Relaxed crystal structures

ZrW2O8 (P213), relaxed in r2SCANh:
{"group": "P2_13", "cell": {"a": 9.19}, "sites": [["Zr", "4a", 0.2515, 0.2515, 0.2515], ["W", "4a", 0.5916, 0.5916, 0.5916], ["W", "4a", 0.8498, 0.8498, 0.8498], ["O", "4a", 0.4845, 0.4845, 0.4845], ["O", "4a", 0.7412, 0.7412, 0.7412], ["O", "12b", 0.0359, 0.8065, 0.8167], ["O", "12b", 0.044, 0.3036, 0.1881]]}

Sm2Zr2O7 (Fd-3m), relaxed in r2SCANh:
{"group": "Fd-3m", "origin": 2, "cell": {"a": 10.602}, "sites": [["Sm", "16c", 0, 0, 0], ["Zr", "16d", 0.5, 0.5, 0.5], ["O", "8a", 0.125, 0.125, 0.125], ["O", "48f", 0.4135, 0.125, 0.125]]}

La2W2O9 (P-1), relaxed in r2SCANh:
{"group": "P-1", "cell": {"a": 7.036, "b": 7.276, "c": 7.294, "alpha": 70.37, "beta": 83.42, "gamma": 84.98}, "sites": [["La", "2i", 0.124, 0.4124, 0.2709], ["La", "2i", 0.3426, 0.849, 0.7421], ["W", "2i", 0.2219, 0.9383, 0.2712], ["W", "2i", 0.3436, 0.3542, 0.7971], ["O", "2i", 0.0096, 0.0953, 0.2286], ["O", "2i", 0.158, 0.7462, 0.4907], ["O", "2i", 0.1552, 0.3538, 0.6502], ["O", "2i", 0.1822, 0.5277, 0.9037], ["O", "2i", 0.2275, 0.8176, 0.0895], ["O", "2i", 0.3128, 0.0896, 0.4161], ["O", "2i", 0.3565, 0.1968, 0.0539], ["O", "2i", 0.479, 0.465, 0.2916], ["O", "2i", 0.4875, 0.1544, 0.7233]]}

WO3 (P4/nmm), relaxed in r2SCANh:
{"group": "P4/nmm", "origin": 2, "cell": {"a": 5.282, "c": 3.965}, "sites": [["W", "2c", 0.25, 0.25, 0.0713], ["O", "2c", 0.25, 0.25, 0.5075], ["O", "4d", 0, 0, 0]]}
